Relaxed structures: Pm-3m RbCaF3(100) on P63mc CdSe(10-10)

5 cells of RbCaF3(100) on 3 of CdSe(10-10), with [010] along [1-210]; the film is strained by −2.5% and −4.7% in the plane and +1.6% along its normal. The learned potential PET-MAD placed the film on the substrate, for up to three pairs of terminations. DFT then relaxed up to 6 Å on each side of the interface, with the rest of the substrate held and the rest of the film rigid, and the same atoms of each slab alone.

The interface (25 Ca, 36 Cd, 75 F, 25 Rb and 36 Se atoms), relaxed in r2SCAN+rVV10:
197
Lattice="4.3285 0 0 0 21.146 0 0 0 57.6" pbc="T T F"
Se 2.163 4.154 7.228
Se 2.163 11.203 7.228
Se 2.163 18.252 7.228
Cd 2.167 6.535 8.065
Cd 2.167 13.584 8.065
Cd 2.167 20.633 8.065
Cd 0 3.524 8.576
Cd 0 10.572 8.576
Cd 0 17.621 8.576
Se 0.001 0.805 8.696
Se 0.001 7.853 8.696
Se 0.001 14.902 8.696
Se 4.328 4.354 11.13
Se 4.328 11.402 11.13
Se 4.328 18.451 11.13
Cd 0.001 7.003 11.216
Cd 0.001 14.052 11.216
Cd 0.001 21.1 11.216
Se 2.164 0.87 12.408
Cd 2.164 3.523 12.408
Se 2.164 7.919 12.408
Cd 2.164 10.571 12.408
Se 2.164 14.967 12.408
Cd 2.164 17.62 12.408
Cd 2.164 -0.002 14.907
Se 2.164 4.394 14.907
Cd 2.164 7.047 14.907
Se 2.164 11.443 14.907
Cd 2.164 14.096 14.907
Se 2.164 18.492 14.907
Se 0 0.87 16.157
Cd 0 3.523 16.157
Se 0 7.919 16.157
Cd 0 10.571 16.157
Se 0 14.967 16.157
Cd 0 17.62 16.157
Cd 0 -0.002 18.656
Se 0 4.394 18.656
Cd 0 7.047 18.656
Se 0 11.443 18.656
Cd 0 14.096 18.656
Se 0 18.492 18.656
Se 2.164 0.87 19.905
Cd 2.164 3.523 19.905
Se 2.164 7.919 19.905
Cd 2.164 10.571 19.905
Se 2.164 14.967 19.905
Cd 2.164 17.62 19.905
Cd 2.164 -0.002 22.404
Se 2.164 4.394 22.404
Cd 2.164 7.047 22.404
Se 2.164 11.443 22.404
Cd 2.164 14.096 22.404
Se 2.164 18.492 22.404
Se 4.325 0.898 23.59
Cd 0.008 3.537 23.65
Se 0.003 7.976 23.587
Cd 4.327 17.548 23.572
Cd 4.327 10.654 23.72
Se 4.319 14.917 23.684
Cd 0.12 7.022 26.029
Se 4.236 18.504 26.027
Cd 0.046 0.01 26.062
Se 0.42 4.34 26.173
Se 4.258 11.508 26.253
Cd 4.209 14.248 26.259
Cd 2.645 3.162 27.079
Cd 2.104 10.235 27.114
Cd 2.083 17.587 27.136
Se 2.277 7.67 27.327
Se 2.206 0.664 27.398
Se 2.037 14.984 27.582
F 1.456 18.531 29.137
F 3.095 3.757 29.35
F 1.387 10.317 29.309
Ca 0.952 3.84 30.072
Ca 1.255 8.164 30.105
Ca 1.263 12.41 30.12
Ca 1.289 20.661 30.055
Ca 1.276 16.534 30.206
F 3.429 12.291 30.295
F 1.075 1.696 30.439
F 1.09 5.983 30.381
F 3.446 16.728 30.431
F 3.454 20.49 30.429
F 3.423 8.316 30.491
F 1.207 14.459 30.804
F 1.1 3.87 32.288
F 1.25 12.073 32.335
F 1.274 20.61 32.334
Rb 3.331 1.593 32.351
Rb 3.342 6.118 32.376
F 1.254 8.238 32.356
F 1.268 16.839 32.387
Rb 3.403 10.243 32.472
Rb 3.389 14.445 32.451
Rb 3.418 18.668 32.534
F 1.221 1.755 34.599
Ca 1.221 3.869 34.599
F 3.385 3.869 34.599
F 1.221 5.984 34.599
Ca 1.221 8.099 34.599
F 3.385 8.099 34.599
F 1.221 10.213 34.599
Ca 1.221 12.328 34.599
F 3.385 12.328 34.599
F 1.221 14.443 34.599
Ca 1.221 16.557 34.599
F 3.385 16.557 34.599
F 1.221 18.672 34.599
Ca 1.221 20.786 34.599
F 3.385 20.786 34.599
Rb 3.385 1.755 36.852
F 1.221 3.869 36.852
Rb 3.385 5.984 36.852
F 1.221 8.099 36.852
Rb 3.385 10.213 36.852
F 1.221 12.328 36.852
Rb 3.385 14.443 36.852
F 1.221 16.557 36.852
Rb 3.385 18.672 36.852
F 1.221 20.786 36.852
F 1.221 1.755 39.106
Ca 1.221 3.869 39.106
F 3.385 3.869 39.106
F 1.221 5.984 39.106
Ca 1.221 8.099 39.106
F 3.385 8.099 39.106
F 1.221 10.213 39.106
Ca 1.221 12.328 39.106
F 3.385 12.328 39.106
F 1.221 14.443 39.106
Ca 1.221 16.557 39.106
F 3.385 16.557 39.106
F 1.221 18.672 39.106
Ca 1.221 20.786 39.106
F 3.385 20.786 39.106
Rb 3.385 1.755 41.359
F 1.221 3.869 41.359
Rb 3.385 5.984 41.359
F 1.221 8.099 41.359
Rb 3.385 10.213 41.359
F 1.221 12.328 41.359
Rb 3.385 14.443 41.359
F 1.221 16.557 41.359
Rb 3.385 18.672 41.359
F 1.221 20.786 41.359
F 1.221 1.755 43.613
Ca 1.221 3.869 43.613
F 3.385 3.869 43.613
F 1.221 5.984 43.613
Ca 1.221 8.099 43.613
F 3.385 8.099 43.613
F 1.221 10.213 43.613
Ca 1.221 12.328 43.613
F 3.385 12.328 43.613
F 1.221 14.443 43.613
Ca 1.221 16.557 43.613
F 3.385 16.557 43.613
F 1.221 18.672 43.613
Ca 1.221 20.786 43.613
F 3.385 20.786 43.613
Rb 3.38 1.751 45.842
Rb 3.38 5.981 45.842
Rb 3.38 10.21 45.842
Rb 3.38 14.439 45.842
Rb 3.38 18.668 45.842
F 1.223 3.87 45.859
F 1.223 8.099 45.859
F 1.223 12.328 45.859
F 1.223 16.558 45.859
F 1.223 20.787 45.859
F 1.199 1.753 48.089
Ca 1.216 3.867 48.12
F 3.379 3.864 48.097
F 1.199 5.982 48.089
Ca 1.216 8.096 48.12
F 3.379 8.094 48.097
F 1.199 10.211 48.089
Ca 1.216 12.325 48.12
F 3.379 12.323 48.097
F 1.199 14.441 48.089
Ca 1.216 16.555 48.12
F 3.379 16.552 48.097
F 1.199 18.67 48.089
Ca 1.216 20.784 48.12
F 3.379 20.781 48.097
Rb 3.384 1.754 50.21
Rb 3.384 5.983 50.21
Rb 3.384 10.212 50.21
Rb 3.384 14.441 50.21
Rb 3.384 18.671 50.21
F 1.224 3.872 50.36
F 1.224 8.101 50.36
F 1.224 12.331 50.36
F 1.224 16.56 50.36
F 1.224 20.789 50.36

The strained slab of Pm-3m RbCaF3(100) alone (25 Ca, 75 F and 25 Rb atoms), relaxed in r2SCAN+rVV10:
125
Lattice="4.3285 0 0 0 21.146 0 0 0 34.56" pbc="T T F"
F 1.226 1.763 6.98
F 1.226 5.992 6.98
F 1.226 10.222 6.98
F 1.226 14.451 6.98
F 1.226 18.68 6.98
Ca 1.229 3.878 7.369
Ca 1.229 8.107 7.369
Ca 1.229 12.336 7.369
Ca 1.229 16.565 7.369
Ca 1.229 20.795 7.369
F 3.392 3.879 7.668
F 3.392 8.108 7.668
F 3.392 12.337 7.668
F 3.392 16.566 7.668
F 3.392 20.796 7.668
Rb 3.394 1.765 9.612
F 1.229 3.877 9.588
Rb 3.394 5.994 9.612
F 1.229 8.106 9.588
Rb 3.394 10.224 9.612
F 1.229 12.335 9.588
Rb 3.394 14.453 9.612
F 1.229 16.564 9.588
Rb 3.394 18.682 9.612
F 1.229 20.793 9.588
F 1.231 1.763 11.84
Ca 1.231 3.878 11.84
F 3.396 3.878 11.84
F 1.231 5.992 11.84
Ca 1.231 8.107 11.84
F 3.396 8.107 11.84
F 1.231 10.221 11.84
Ca 1.231 12.336 11.84
F 3.396 12.336 11.84
F 1.231 14.451 11.84
Ca 1.231 16.565 11.84
F 3.396 16.565 11.84
F 1.231 18.68 11.84
Ca 1.231 20.794 11.84
F 3.396 20.794 11.84
Rb 3.396 1.763 14.094
F 1.231 3.878 14.094
Rb 3.396 5.992 14.094
F 1.231 8.107 14.094
Rb 3.396 10.221 14.094
F 1.231 12.336 14.094
Rb 3.396 14.451 14.094
F 1.231 16.565 14.094
Rb 3.396 18.68 14.094
F 1.231 20.794 14.094
F 1.231 1.763 16.347
Ca 1.231 3.878 16.347
F 3.396 3.878 16.347
F 1.231 5.992 16.347
Ca 1.231 8.107 16.347
F 3.396 8.107 16.347
F 1.231 10.221 16.347
Ca 1.231 12.336 16.347
F 3.396 12.336 16.347
F 1.231 14.451 16.347
Ca 1.231 16.565 16.347
F 3.396 16.565 16.347
F 1.231 18.68 16.347
Ca 1.231 20.794 16.347
F 3.396 20.794 16.347
Rb 3.396 1.763 18.601
F 1.231 3.878 18.601
Rb 3.396 5.992 18.601
F 1.231 8.107 18.601
Rb 3.396 10.221 18.601
F 1.231 12.336 18.601
Rb 3.396 14.451 18.601
F 1.231 16.565 18.601
Rb 3.396 18.68 18.601
F 1.231 20.794 18.601
F 1.231 1.763 20.854
Ca 1.231 3.878 20.854
F 3.396 3.878 20.854
F 1.231 5.992 20.854
Ca 1.231 8.107 20.854
F 3.396 8.107 20.854
F 1.231 10.221 20.854
Ca 1.231 12.336 20.854
F 3.396 12.336 20.854
F 1.231 14.451 20.854
Ca 1.231 16.565 20.854
F 3.396 16.565 20.854
F 1.231 18.68 20.854
Ca 1.231 20.794 20.854
F 3.396 20.794 20.854
Rb 3.39 1.76 23.083
F 1.233 3.878 23.1
Rb 3.39 5.989 23.083
F 1.233 8.107 23.1
Rb 3.39 10.218 23.083
F 1.233 12.336 23.1
Rb 3.39 14.447 23.083
F 1.233 16.566 23.1
Rb 3.39 18.677 23.083
F 1.233 20.795 23.1
F 1.209 1.761 25.331
F 3.39 3.873 25.339
F 1.209 5.99 25.331
F 3.39 8.102 25.339
F 1.209 10.22 25.331
F 3.39 12.331 25.339
F 1.209 14.449 25.331
F 3.39 16.56 25.339
F 1.209 18.678 25.331
F 3.39 20.789 25.339
Ca 1.226 3.875 25.362
Ca 1.226 8.104 25.362
Ca 1.226 12.334 25.362
Ca 1.226 16.563 25.362
Ca 1.226 20.792 25.362
Rb 3.394 1.762 27.451
Rb 3.394 5.991 27.451
Rb 3.394 10.22 27.451
Rb 3.394 14.45 27.451
Rb 3.394 18.679 27.451
F 1.234 3.88 27.601
F 1.234 8.11 27.601
F 1.234 12.339 27.601
F 1.234 16.568 27.601
F 1.234 20.797 27.601

The interface (25 Ca, 36 Cd, 75 F, 25 Rb and 36 Se atoms), relaxed in r2SCAN+rVV10:
197
Lattice="4.3285 0 0 0 21.146 0 0 0 57.6" pbc="T T F"
Se 2.163 4.154 7.112
Se 2.163 11.203 7.112
Se 2.163 18.252 7.112
Cd 2.167 6.535 7.949
Cd 2.167 13.584 7.949
Cd 2.167 20.633 7.949
Cd 0 3.524 8.46
Cd 0 10.572 8.46
Cd 0 17.621 8.46
Se 0.001 0.805 8.58
Se 0.001 7.853 8.58
Se 0.001 14.902 8.58
Se 4.328 4.354 11.014
Se 4.328 11.402 11.014
Se 4.328 18.451 11.014
Cd 0.001 7.003 11.1
Cd 0.001 14.052 11.1
Cd 0.001 21.1 11.1
Se 2.164 0.87 12.292
Cd 2.164 3.523 12.292
Se 2.164 7.919 12.292
Cd 2.164 10.571 12.292
Se 2.164 14.967 12.292
Cd 2.164 17.62 12.292
Cd 2.164 -0.002 14.791
Se 2.164 4.394 14.791
Cd 2.164 7.047 14.791
Se 2.164 11.443 14.791
Cd 2.164 14.096 14.791
Se 2.164 18.492 14.791
Se 0 0.87 16.04
Cd 0 3.523 16.04
Se 0 7.919 16.04
Cd 0 10.571 16.04
Se 0 14.967 16.04
Cd 0 17.62 16.04
Cd 0 -0.002 18.539
Se 0 4.394 18.539
Cd 0 7.047 18.539
Se 0 11.443 18.539
Cd 0 14.096 18.539
Se 0 18.492 18.539
Se 2.164 0.87 19.789
Cd 2.164 3.523 19.789
Se 2.164 7.919 19.789
Cd 2.164 10.571 19.789
Se 2.164 14.967 19.789
Cd 2.164 17.62 19.789
Cd 2.164 -0.002 22.288
Se 2.164 4.394 22.288
Cd 2.164 7.047 22.288
Se 2.164 11.443 22.288
Cd 2.164 14.096 22.288
Se 2.164 18.492 22.288
Se 0 7.976 23.435
Se 4.327 15.035 23.444
Se 0.001 0.859 23.484
Cd 4.328 10.623 23.532
Cd 0 3.498 23.553
Cd 4.328 17.712 23.631
Cd 4.323 6.957 25.84
Cd 4.305 14.192 25.909
Cd 0.007 0.097 26.009
Se 4.313 4.329 26.088
Se 4.303 11.429 26.084
Se 4.296 18.485 26.199
Cd 2.136 10.071 26.601
Cd 2.146 3.387 27.246
Se 2.159 7.62 27.177
Cd 2.126 17.301 27.223
Se 2.171 0.798 27.286
Se 2.141 14.718 27.258
F 2.124 3.939 29.46
F 2.097 17.444 29.509
Rb 4.293 6.603 29.8
Rb 4.25 19.265 29.786
Rb 4.239 10.663 29.941
F 2.079 12.428 29.941
Rb 4.281 14.551 29.926
Rb 4.292 1.873 30.002
F 2.065 8.986 29.986
F 2.078 20.885 30.099
F 2.12 6.393 31.552
F 4.265 16.978 31.689
F 4.281 4.283 31.827
F 2.109 14.842 31.756
Ca 2.116 4.268 31.87
Ca 2.1 16.99 31.889
F 2.114 2.138 32.026
Ca 2.097 8.506 32.115
Ca 2.096 12.692 32.127
F 4.262 8.385 32.195
F 4.26 12.727 32.178
Ca 2.1 21.125 32.225
F 4.264 0.036 32.256
F 2.11 10.598 32.628
F 2.108 19.009 32.583
F 2.105 4.335 34.199
F 2.094 16.77 34.235
Rb 4.264 2.171 34.319
F 2.095 8.244 34.346
Rb 4.257 14.835 34.346
F 2.095 0.196 34.401
Rb 4.262 6.356 34.354
Rb 4.268 10.603 34.403
F 2.092 12.909 34.351
Rb 4.268 19.025 34.387
Ca 2.098 0.023 36.561
F 4.262 0.023 36.561
F 2.098 2.138 36.561
Ca 2.098 4.253 36.561
F 4.262 4.253 36.561
F 2.098 6.367 36.561
Ca 2.098 8.482 36.561
F 4.262 8.482 36.561
F 2.098 10.596 36.561
Ca 2.098 12.711 36.561
F 4.262 12.711 36.561
F 2.098 14.825 36.561
Ca 2.098 16.94 36.561
F 4.262 16.94 36.561
F 2.098 19.055 36.561
F 2.098 0.023 38.814
Rb 4.262 2.138 38.814
F 2.098 4.253 38.814
Rb 4.262 6.367 38.814
F 2.098 8.482 38.814
Rb 4.262 10.596 38.814
F 2.098 12.711 38.814
Rb 4.262 14.825 38.814
F 2.098 16.94 38.814
Rb 4.262 19.055 38.814
Ca 2.098 0.023 41.068
F 4.262 0.023 41.068
F 2.098 2.138 41.068
Ca 2.098 4.253 41.068
F 4.262 4.253 41.068
F 2.098 6.367 41.068
Ca 2.098 8.482 41.068
F 4.262 8.482 41.068
F 2.098 10.596 41.068
Ca 2.098 12.711 41.068
F 4.262 12.711 41.068
F 2.098 14.825 41.068
Ca 2.098 16.94 41.068
F 4.262 16.94 41.068
F 2.098 19.055 41.068
F 2.098 0.023 43.321
Rb 4.262 2.138 43.321
F 2.098 4.253 43.321
Rb 4.262 6.367 43.321
F 2.098 8.482 43.321
Rb 4.262 10.596 43.321
F 2.098 12.711 43.321
Rb 4.262 14.825 43.321
F 2.098 16.94 43.321
Rb 4.262 19.055 43.321
Ca 2.098 0.023 45.574
F 4.262 0.023 45.574
F 2.098 2.138 45.574
Ca 2.098 4.253 45.574
F 4.262 4.253 45.574
F 2.098 6.367 45.574
Ca 2.098 8.482 45.574
F 4.262 8.482 45.574
F 2.098 10.596 45.574
Ca 2.098 12.711 45.574
F 4.262 12.711 45.574
F 2.098 14.825 45.574
Ca 2.098 16.94 45.574
F 4.262 16.94 45.574
F 2.098 19.055 45.574
F 2.091 0.021 47.836
Rb 4.261 2.143 47.819
F 2.091 4.25 47.836
Rb 4.261 6.372 47.819
F 2.091 8.48 47.836
Rb 4.261 10.601 47.819
F 2.091 12.709 47.836
Rb 4.261 14.83 47.819
F 2.091 16.938 47.836
Rb 4.261 19.059 47.819
F 4.258 0.028 49.778
F 4.258 4.257 49.778
F 4.258 8.487 49.778
F 4.258 12.716 49.778
F 4.258 16.945 49.778
Ca 2.094 0.023 50.054
Ca 2.094 4.252 50.054
Ca 2.094 8.481 50.054
Ca 2.094 12.71 50.054
Ca 2.094 16.94 50.054
F 2.087 2.138 50.473
F 2.087 6.367 50.473
F 2.087 10.597 50.473
F 2.087 14.826 50.473
F 2.087 19.055 50.473

The strained slab of Pm-3m RbCaF3(100) alone (25 Ca, 75 F and 25 Rb atoms), relaxed in r2SCAN+rVV10:
125
Lattice="4.3285 0 0 0 21.146 0 0 0 34.56" pbc="T T F"
F 2.091 4.17 6.957
F 2.093 8.649 6.977
F 2.092 12.544 6.972
F 2.092 17.121 6.97
F 2.092 21.089 6.986
Rb 4.255 2.127 7.134
Rb 4.252 6.365 7.109
Rb 4.257 10.597 7.092
Rb 4.254 14.819 7.1
Rb 4.257 19.063 7.103
F 2.088 14.823 8.941
F 2.086 6.381 9.009
Ca 2.091 0.005 9.211
F 4.255 0.01 9.199
F 2.085 2.133 9.246
Ca 2.09 4.259 9.191
F 4.254 4.275 9.247
Ca 2.091 8.503 9.202
F 4.255 8.479 9.225
Ca 2.091 12.705 9.2
F 4.255 12.727 9.219
Ca 2.091 16.941 9.196
F 4.255 16.91 9.219
F 2.087 10.604 9.548
F 2.086 19.045 9.508
F 2.093 0.091 11.47
Rb 4.257 2.143 11.481
F 2.091 4.303 11.452
Rb 4.255 6.37 11.5
F 2.092 8.363 11.463
Rb 4.255 10.601 11.491
F 2.092 12.841 11.46
Rb 4.257 14.83 11.508
F 2.092 16.82 11.458
Rb 4.255 19.052 11.493
Ca 2.092 0.026 13.705
F 4.257 0.026 13.705
F 2.092 2.141 13.705
Ca 2.092 4.255 13.705
F 4.257 4.255 13.705
F 2.092 6.37 13.705
Ca 2.092 8.485 13.705
F 4.257 8.485 13.705
F 2.092 10.599 13.705
Ca 2.092 12.714 13.705
F 4.257 12.714 13.705
F 2.092 14.829 13.705
Ca 2.092 16.943 13.705
F 4.257 16.943 13.705
F 2.092 19.058 13.705
F 2.092 0.026 15.959
Rb 4.257 2.141 15.959
F 2.092 4.255 15.959
Rb 4.257 6.37 15.959
F 2.092 8.485 15.959
Rb 4.257 10.599 15.959
F 2.092 12.714 15.959
Rb 4.257 14.829 15.959
F 2.092 16.943 15.959
Rb 4.257 19.058 15.959
Ca 2.092 0.026 18.212
F 4.257 0.026 18.212
F 2.092 2.141 18.212
Ca 2.092 4.255 18.212
F 4.257 4.255 18.212
F 2.092 6.37 18.212
Ca 2.092 8.485 18.212
F 4.257 8.485 18.212
F 2.092 10.599 18.212
Ca 2.092 12.714 18.212
F 4.257 12.714 18.212
F 2.092 14.829 18.212
Ca 2.092 16.943 18.212
F 4.257 16.943 18.212
F 2.092 19.058 18.212
F 2.092 0.026 20.466
Rb 4.257 2.141 20.466
F 2.092 4.255 20.466
Rb 4.257 6.37 20.466
F 2.092 8.485 20.466
Rb 4.257 10.599 20.466
F 2.092 12.714 20.466
Rb 4.257 14.829 20.466
F 2.092 16.943 20.466
Rb 4.257 19.058 20.466
Ca 2.092 0.026 22.719
F 4.257 0.026 22.719
F 2.092 2.141 22.719
Ca 2.092 4.255 22.719
F 4.257 4.255 22.719
F 2.092 6.37 22.719
Ca 2.092 8.485 22.719
F 4.257 8.485 22.719
F 2.092 10.599 22.719
Ca 2.092 12.714 22.719
F 4.257 12.714 22.719
F 2.092 14.829 22.719
Ca 2.092 16.943 22.719
F 4.257 16.943 22.719
F 2.092 19.058 22.719
F 2.086 0.024 24.981
Rb 4.256 2.146 24.964
F 2.086 4.253 24.981
Rb 4.256 6.375 24.964
F 2.086 8.483 24.981
Rb 4.256 10.604 24.964
F 2.086 12.712 24.981
Rb 4.256 14.833 24.964
F 2.086 16.941 24.981
Rb 4.256 19.062 24.964
F 4.252 0.031 26.923
F 4.252 4.26 26.923
F 4.252 8.49 26.923
F 4.252 12.719 26.923
F 4.252 16.948 26.923
Ca 2.088 0.026 27.199
Ca 2.088 4.255 27.199
Ca 2.088 8.484 27.199
Ca 2.088 12.713 27.199
Ca 2.088 16.943 27.199
F 2.082 2.141 27.618
F 2.082 6.37 27.618
F 2.082 10.6 27.618
F 2.082 14.829 27.618
F 2.082 19.058 27.618
